Relaxed structures from a DFT study of Co(cyclo[CCHCHCHCH])Cp adsorbed on Co/Si-terminated CoSi(100)

They can include metastable forms and reference structures, such as a clean host or a free molecule. Learned potentials proposed many of the starting structures, and made any amorphous part.

A slab (C10Co65H9Si64), relaxed in rev-vdW-DF2 with the first 64 atoms held:
148
Lattice="12.4992 0 0 0 12.4992 0 0 0 25" pbc="T T F"
Co 0 2.219 6
Co 6.25 2.219 6
Co 3.125 5.344 6
Co 9.374 5.344 6
Co 0 8.469 6
Co 6.25 8.469 6
Co 3.125 11.594 6
Co 9.374 11.594 6
Si 0.983 0 6.055
Si 7.232 0 6.055
Si 4.107 3.125 6.055
Si 10.357 3.125 6.055
Si 0.983 6.25 6.055
Si 7.232 6.25 6.055
Si 4.107 9.374 6.055
Si 10.357 9.374 6.055
Si 4.687 0.58 6.874
Si 10.937 0.58 6.874
Co 2.468 1.562 6.929
Co 8.718 1.562 6.929
Si 1.562 3.704 6.874
Si 7.812 3.704 6.874
Co 5.593 4.687 6.929
Co 11.842 4.687 6.929
Si 4.687 6.829 6.874
Si 10.937 6.829 6.874
Co 2.468 7.812 6.929
Co 8.718 7.812 6.929
Si 1.562 9.954 6.874
Si 7.812 9.954 6.874
Co 5.593 10.937 6.929
Co 11.842 10.937 6.929
Co 4.687 2.468 8.21
Co 10.937 2.468 8.21
Co 1.562 5.593 8.21
Co 7.812 5.593 8.21
Co 4.687 8.718 8.21
Co 10.937 8.718 8.21
Co 1.562 11.842 8.21
Co 7.812 11.842 8.21
Si 0.58 1.562 8.264
Si 6.829 1.562 8.264
Si 3.704 4.687 8.264
Si 9.954 4.687 8.264
Si 0.58 7.812 8.264
Si 6.829 7.812 8.264
Si 3.704 10.937 8.264
Si 9.954 10.937 8.264
Co 5.344 0 9.139
Co 11.594 0 9.139
Si 3.125 0.983 9.084
Si 9.374 0.983 9.084
Co 2.219 3.125 9.139
Co 8.469 3.125 9.139
Si 0 4.107 9.084
Si 6.25 4.107 9.084
Co 5.344 6.25 9.139
Co 11.594 6.25 9.139
Si 3.125 7.232 9.084
Si 9.374 7.232 9.084
Co 2.219 9.374 9.139
Co 8.469 9.374 9.139
Si 0 10.357 9.084
Si 6.25 10.357 9.084
Co 6.246 2.208 10.419
Co 12.493 2.206 10.425
Co 3.129 5.342 10.419
Co 9.387 5.341 10.415
Co 0.033 8.474 10.415
Co 6.279 8.488 10.428
Co 3.152 11.596 10.43
Co 9.375 11.58 10.45
Si 4.097 3.135 10.469
Si 10.352 3.117 10.492
Si 0.983 6.252 10.487
Si 7.237 6.254 10.482
Si 4.121 9.395 10.501
Si 10.372 9.365 10.474
Si 0.985 12.495 10.483
Si 7.221 12.474 10.546
Si 4.684 0.578 11.339
Co 2.453 1.548 11.291
Co 8.718 1.524 11.325
Si 1.545 3.697 11.295
Si 7.808 3.714 11.265
Co 5.6 4.672 11.292
Co 11.849 4.655 11.305
Si 4.69 6.813 11.292
Si 10.957 6.808 11.291
Co 2.491 7.79 11.3
Co 8.755 7.777 11.306
Si 1.594 9.953 11.288
Si 7.848 9.953 11.308
Co 11.868 10.927 11.312
Si 10.929 0.559 11.35
Co 5.606 10.939 11.441
Co 4.678 2.534 12.573
Co 10.969 2.492 12.62
Co 1.601 5.615 12.602
Co 7.868 5.609 12.602
Co 4.726 8.691 12.589
Co 11.021 8.718 12.575
Co 1.637 11.879 12.615
Si 6.799 1.649 12.721
Si 0.562 1.523 12.829
Si 3.71 4.677 12.836
Si 6.893 7.727 12.822
Si 10.008 10.864 12.774
Co 7.803 11.796 12.766
Si 9.998 4.679 12.873
Si 0.646 7.799 12.854
Si 3.761 10.966 12.87
Si 3.14 1.025 13.441
Co 2.161 3.097 13.412
Co 8.426 3.133 13.363
Co 5.32 6.188 13.413
Co 11.613 6.203 13.395
Co 2.246 9.34 13.387
Co 8.559 9.262 13.38
Si 0.145 10.288 13.418
Si 9.422 1.084 13.523
Si 0.071 4.075 13.475
Si 6.321 4.093 13.457
Si 3.204 7.193 13.468
Si 9.513 7.166 13.464
Si 6.375 10.004 13.485
Co 11.563 12.396 13.533
Co 5.287 0.149 13.653
Co 9.225 11.745 14.846
C 7.256 11.91 14.775
C 6.574 0.634 15.213
C 6.301 10.755 15.206
H 7.061 1.607 15.302
C 5.009 11.48 15.424
H 12.083 12.35 15.582
C 5.259 0.358 15.68
H 11.184 9.765 15.678
H 4.084 10.969 15.702
C 11.068 12.014 15.853
H 6.649 10.11 16.035
C 10.641 10.645 16.016
H 4.587 1.076 16.148
C 10.041 0.347 16.435
H 10.07 1.432 16.509
C 9.385 10.632 16.662
H 8.812 9.746 16.921
C 9.012 11.996 16.916
H 8.093 12.323 17.396

A slab (C10Co65H9Si64), relaxed in rev-vdW-DF2 with the first 64 atoms held:
148
Lattice="12.4992 0 0 0 12.4992 0 0 0 25" pbc="T T F"
Co 0 2.219 6
Co 6.25 2.219 6
Co 3.125 5.344 6
Co 9.374 5.344 6
Co 0 8.469 6
Co 6.25 8.469 6
Co 3.125 11.594 6
Co 9.374 11.594 6
Si 0.983 0 6.055
Si 7.232 0 6.055
Si 4.107 3.125 6.055
Si 10.357 3.125 6.055
Si 0.983 6.25 6.055
Si 7.232 6.25 6.055
Si 4.107 9.374 6.055
Si 10.357 9.374 6.055
Si 4.687 0.58 6.874
Si 10.937 0.58 6.874
Co 2.468 1.562 6.929
Co 8.718 1.562 6.929
Si 1.562 3.704 6.874
Si 7.812 3.704 6.874
Co 5.593 4.687 6.929
Co 11.842 4.687 6.929
Si 4.687 6.829 6.874
Si 10.937 6.829 6.874
Co 2.468 7.812 6.929
Co 8.718 7.812 6.929
Si 1.562 9.954 6.874
Si 7.812 9.954 6.874
Co 5.593 10.937 6.929
Co 11.842 10.937 6.929
Co 4.687 2.468 8.21
Co 10.937 2.468 8.21
Co 1.562 5.593 8.21
Co 7.812 5.593 8.21
Co 4.687 8.718 8.21
Co 10.937 8.718 8.21
Co 1.562 11.842 8.21
Co 7.812 11.842 8.21
Si 0.58 1.562 8.264
Si 6.829 1.562 8.264
Si 3.704 4.687 8.264
Si 9.954 4.687 8.264
Si 0.58 7.812 8.264
Si 6.829 7.812 8.264
Si 3.704 10.937 8.264
Si 9.954 10.937 8.264
Co 5.344 0 9.139
Co 11.594 0 9.139
Si 3.125 0.983 9.084
Si 9.374 0.983 9.084
Co 2.219 3.125 9.139
Co 8.469 3.125 9.139
Si 0 4.107 9.084
Si 6.25 4.107 9.084
Co 5.344 6.25 9.139
Co 11.594 6.25 9.139
Si 3.125 7.232 9.084
Si 9.374 7.232 9.084
Co 2.219 9.374 9.139
Co 8.469 9.374 9.139
Si 0 10.357 9.084
Si 6.25 10.357 9.084
Co 0.011 2.221 10.435
Co 6.261 2.221 10.418
Co 3.145 5.331 10.414
Co 9.398 5.353 10.426
Co 6.257 8.468 10.425
Co 12.486 8.455 10.441
Co 3.129 11.59 10.418
Co 9.397 11.587 10.435
Si 7.234 0.011 10.477
Si 4.111 3.123 10.491
Si 10.366 3.138 10.497
Si 0.986 6.241 10.478
Si 7.234 6.261 10.484
Si 4.107 9.381 10.483
Si 10.353 9.361 10.538
Si 0.975 12.488 10.496
Si 4.688 0.576 11.293
Si 10.957 0.568 11.335
Co 2.482 1.517 11.307
Co 8.731 1.559 11.281
Si 1.587 3.676 11.29
Si 7.82 3.7 11.288
Co 5.616 4.667 11.306
Si 4.695 6.812 11.298
Co 2.506 7.774 11.275
Co 8.73 7.812 11.317
Si 1.562 9.945 11.279
Si 7.799 9.97 11.291
Co 5.599 10.929 11.296
Co 11.845 4.706 11.369
Si 10.928 6.817 11.368
Co 11.85 10.905 11.36
Co 4.73 2.488 12.607
Co 10.982 2.504 12.621
Co 1.641 5.577 12.574
Co 7.845 5.609 12.589
Co 4.714 8.744 12.593
Co 1.602 11.842 12.62
Co 7.844 11.917 12.592
Si 0.658 7.747 12.729
Si 0.589 1.484 12.83
Si 6.861 1.581 12.85
Si 6.808 7.858 12.823
Co 10.959 8.597 12.784
Si 9.954 10.94 12.826
Si 3.748 4.656 12.852
Si 9.995 4.711 12.859
Si 3.737 10.925 12.858
Si 9.422 0.998 13.418
Co 2.225 3.033 13.39
Co 8.458 3.11 13.4
Co 5.338 6.201 13.407
Co 2.234 9.301 13.354
Co 8.385 9.435 13.402
Co 5.333 12.474 13.396
Si 3.222 0.925 13.467
Si 0.152 3.988 13.452
Si 6.341 4.074 13.464
Si 3.222 7.183 13.46
Si 9.104 7.255 13.542
Si 0.159 10.268 13.524
Si 6.308 10.376 13.463
Co 11.547 12.412 13.535
Co 11.772 6.095 13.671
C 11.024 8.118 14.834
Co 10.835 10.071 14.893
C 12.243 7.407 15.228
C 9.868 7.167 15.259
H 0.726 7.881 15.298
C 10.578 5.859 15.441
H 11.511 0.383 15.639
H 10.056 4.939 15.711
C 11.959 6.089 15.692
H 8.896 12.078 15.687
C 11.133 11.888 15.924
C 9.748 11.507 16.049
H 9.242 7.508 16.104
H 0.173 5.411 16.159
C 11.919 10.828 16.505
H 0.503 10.815 16.599
C 9.675 10.251 16.69
H 8.763 9.708 16.926
C 11.019 9.824 16.959
H 11.305 8.891 17.439

A slab (C10Co65H9Si64), relaxed in rev-vdW-DF2 with the first 64 atoms held:
148
Lattice="12.4992 0 0 0 12.4992 0 0 0 25" pbc="T T F"
Co 0 2.219 6
Co 6.25 2.219 6
Co 3.125 5.344 6
Co 9.374 5.344 6
Co 0 8.469 6
Co 6.25 8.469 6
Co 3.125 11.594 6
Co 9.374 11.594 6
Si 0.983 0 6.055
Si 7.232 0 6.055
Si 4.107 3.125 6.055
Si 10.357 3.125 6.055
Si 0.983 6.25 6.055
Si 7.232 6.25 6.055
Si 4.107 9.374 6.055
Si 10.357 9.374 6.055
Si 4.687 0.58 6.874
Si 10.937 0.58 6.874
Co 2.468 1.562 6.929
Co 8.718 1.562 6.929
Si 1.562 3.704 6.874
Si 7.812 3.704 6.874
Co 5.593 4.687 6.929
Co 11.842 4.687 6.929
Si 4.687 6.829 6.874
Si 10.937 6.829 6.874
Co 2.468 7.812 6.929
Co 8.718 7.812 6.929
Si 1.562 9.954 6.874
Si 7.812 9.954 6.874
Co 5.593 10.937 6.929
Co 11.842 10.937 6.929
Co 4.687 2.468 8.21
Co 10.937 2.468 8.21
Co 1.562 5.593 8.21
Co 7.812 5.593 8.21
Co 4.687 8.718 8.21
Co 10.937 8.718 8.21
Co 1.562 11.842 8.21
Co 7.812 11.842 8.21
Si 0.58 1.562 8.264
Si 6.829 1.562 8.264
Si 3.704 4.687 8.264
Si 9.954 4.687 8.264
Si 0.58 7.812 8.264
Si 6.829 7.812 8.264
Si 3.704 10.937 8.264
Si 9.954 10.937 8.264
Co 5.344 0 9.139
Co 11.594 0 9.139
Si 3.125 0.983 9.084
Si 9.374 0.983 9.084
Co 2.219 3.125 9.139
Co 8.469 3.125 9.139
Si 0 4.107 9.084
Si 6.25 4.107 9.084
Co 5.344 6.25 9.139
Co 11.594 6.25 9.139
Si 3.125 7.232 9.084
Si 9.374 7.232 9.084
Co 2.219 9.374 9.139
Co 8.469 9.374 9.139
Si 0 10.357 9.084
Si 6.25 10.357 9.084
Co 0.011 2.221 10.435
Co 6.261 2.222 10.418
Co 3.145 5.331 10.415
Co 9.398 5.354 10.426
Co 6.258 8.468 10.425
Co 12.486 8.455 10.441
Co 3.129 11.59 10.418
Co 9.397 11.588 10.436
Si 7.234 0.011 10.478
Si 4.111 3.123 10.491
Si 10.366 3.138 10.497
Si 0.986 6.241 10.478
Si 7.234 6.262 10.485
Si 4.108 9.381 10.483
Si 10.354 9.361 10.539
Si 0.975 12.488 10.496
Si 4.688 0.576 11.293
Si 10.957 0.568 11.335
Co 2.483 1.518 11.306
Co 8.731 1.559 11.281
Si 1.587 3.676 11.29
Si 7.82 3.701 11.288
Co 5.616 4.667 11.306
Si 4.695 6.812 11.298
Co 2.506 7.773 11.274
Co 8.73 7.813 11.318
Si 1.563 9.945 11.278
Si 7.799 9.97 11.291
Co 5.599 10.929 11.296
Co 11.845 4.706 11.369
Si 10.928 6.818 11.368
Co 11.85 10.906 11.36
Co 4.73 2.488 12.607
Co 10.981 2.504 12.621
Co 1.641 5.577 12.574
Co 7.845 5.609 12.589
Co 4.715 8.744 12.593
Co 1.603 11.842 12.619
Co 7.845 11.917 12.593
Si 0.658 7.747 12.729
Si 0.589 1.484 12.829
Si 6.861 1.581 12.85
Si 6.809 7.858 12.824
Co 10.959 8.598 12.784
Si 9.955 10.939 12.828
Si 3.748 4.656 12.852
Si 9.995 4.711 12.859
Si 3.738 10.926 12.858
Si 9.421 0.998 13.419
Co 2.225 3.033 13.39
Co 8.458 3.11 13.4
Co 5.338 6.201 13.407
Co 2.236 9.3 13.353
Co 8.385 9.436 13.402
Co 5.333 12.474 13.397
Si 3.223 0.925 13.467
Si 0.152 3.988 13.452
Si 6.341 4.074 13.464
Si 3.222 7.183 13.459
Si 9.106 7.255 13.542
Si 0.162 10.267 13.52
Si 6.309 10.376 13.464
Co 11.548 12.412 13.537
Co 11.771 6.095 13.671
C 11.026 8.119 14.836
Co 10.848 10.073 14.894
C 12.244 7.405 15.229
C 9.869 7.169 15.26
H 0.727 7.878 15.299
C 10.577 5.859 15.441
H 11.513 0.401 15.618
H 10.054 4.939 15.71
C 11.959 6.087 15.692
H 8.907 12.068 15.71
C 11.15 11.901 15.908
H 9.242 7.508 16.104
C 9.771 11.507 16.061
H 0.172 5.408 16.158
C 11.957 10.853 16.48
H 0.543 10.852 16.554
C 9.723 10.254 16.71
H 8.821 9.704 16.967
C 11.076 9.843 16.957
H 11.381 8.915 17.436

A slab (C10Co65H9Si64), relaxed in rev-vdW-DF2 with the first 64 atoms held:
148
Lattice="12.4992 0 0 0 12.4992 0 0 0 25" pbc="T T F"
Co 0 2.219 6
Co 6.25 2.219 6
Co 3.125 5.344 6
Co 9.374 5.344 6
Co 0 8.469 6
Co 6.25 8.469 6
Co 3.125 11.594 6
Co 9.374 11.594 6
Si 0.983 0 6.055
Si 7.232 0 6.055
Si 4.107 3.125 6.055
Si 10.357 3.125 6.055
Si 0.983 6.25 6.055
Si 7.232 6.25 6.055
Si 4.107 9.374 6.055
Si 10.357 9.374 6.055
Si 4.687 0.58 6.874
Si 10.937 0.58 6.874
Co 2.468 1.562 6.929
Co 8.718 1.562 6.929
Si 1.562 3.704 6.874
Si 7.812 3.704 6.874
Co 5.593 4.687 6.929
Co 11.842 4.687 6.929
Si 4.687 6.829 6.874
Si 10.937 6.829 6.874
Co 2.468 7.812 6.929
Co 8.718 7.812 6.929
Si 1.562 9.954 6.874
Si 7.812 9.954 6.874
Co 5.593 10.937 6.929
Co 11.842 10.937 6.929
Co 4.687 2.468 8.21
Co 10.937 2.468 8.21
Co 1.562 5.593 8.21
Co 7.812 5.593 8.21
Co 4.687 8.718 8.21
Co 10.937 8.718 8.21
Co 1.562 11.842 8.21
Co 7.812 11.842 8.21
Si 0.58 1.562 8.264
Si 6.829 1.562 8.264
Si 3.704 4.687 8.264
Si 9.954 4.687 8.264
Si 0.58 7.812 8.264
Si 6.829 7.812 8.264
Si 3.704 10.937 8.264
Si 9.954 10.937 8.264
Co 5.344 0 9.139
Co 11.594 0 9.139
Si 3.125 0.983 9.084
Si 9.374 0.983 9.084
Co 2.219 3.125 9.139
Co 8.469 3.125 9.139
Si 0 4.107 9.084
Si 6.25 4.107 9.084
Co 5.344 6.25 9.139
Co 11.594 6.25 9.139
Si 3.125 7.232 9.084
Si 9.374 7.232 9.084
Co 2.219 9.374 9.139
Co 8.469 9.374 9.139
Si 0 10.357 9.084
Si 6.25 10.357 9.084
Co 6.254 2.22 10.428
Co 12.498 2.206 10.427
Co 3.136 5.342 10.426
Co 9.384 5.351 10.424
Co 0.028 8.466 10.417
Co 6.27 8.475 10.425
Co 3.137 11.588 10.421
Co 9.398 11.589 10.434
Si 4.102 3.133 10.494
Si 10.351 3.116 10.492
Si 0.986 6.245 10.494
Si 7.235 6.262 10.498
Si 4.115 9.375 10.495
Si 10.372 9.366 10.471
Si 0.983 12.492 10.482
Si 7.232 12.498 10.498
Si 4.681 0.591 11.283
Si 10.937 0.556 11.346
Co 2.467 1.535 11.302
Co 8.715 1.547 11.3
Si 1.557 3.69 11.3
Si 7.806 3.718 11.295
Co 11.85 4.648 11.309
Co 5.605 4.676 11.309
Si 4.698 6.823 11.303
Si 10.955 6.809 11.291
Co 2.496 7.783 11.31
Co 8.73 7.825 11.332
Si 1.584 9.943 11.297
Si 7.828 9.947 11.316
Co 5.61 10.914 11.322
Co 11.864 10.917 11.32
Co 4.714 2.524 12.614
Co 10.941 2.463 12.618
Co 1.603 5.601 12.612
Co 7.863 5.645 12.623
Co 4.75 8.741 12.611
Co 11.005 8.71 12.582
Co 7.841 11.824 12.608
Co 1.608 11.862 12.603
Si 0.558 1.513 12.808
Si 6.842 1.575 12.848
Si 0.628 7.785 12.849
Si 6.873 7.837 12.846
Si 3.727 10.932 12.837
Si 10.017 10.855 12.764
Si 3.726 4.677 12.867
Si 9.988 4.666 12.857
Co 5.313 -0.001 13.348
Si 3.212 0.953 13.448
Co 2.178 3.059 13.403
Co 8.432 3.118 13.395
Co 5.34 6.219 13.415
Co 11.599 6.19 13.397
Si 9.492 7.172 13.45
Co 2.233 9.318 13.403
Si 0.129 10.277 13.447
Si 9.339 0.985 13.474
Si 0.07 4.05 13.469
Si 6.335 4.102 13.468
Si 3.228 7.196 13.47
Si 6.271 10.342 13.543
Co 11.578 12.378 13.547
Co 8.528 9.324 13.557
Co 9.399 11.611 14.938
C 8.031 10.208 15.233
H 12.242 0.233 15.408
C 6.55 10.4 15.504
C 8.326 8.865 15.666
C 11.236 12.402 15.741
H 10.116 1.86 15.847
H 9.324 8.514 15.931
H 6.198 11.374 15.868
C 10.148 0.8 16.093
C 7.122 8.272 16.225
C 6.098 9.174 16.173
H 11.561 10.242 16.299
C 10.934 11.13 16.342
H 5.073 9.004 16.5
H 7.061 7.26 16.626
C 9.194 0.089 16.849
C 9.683 11.248 17
H 8.259 0.482 17.24
H 9.179 10.459 17.551
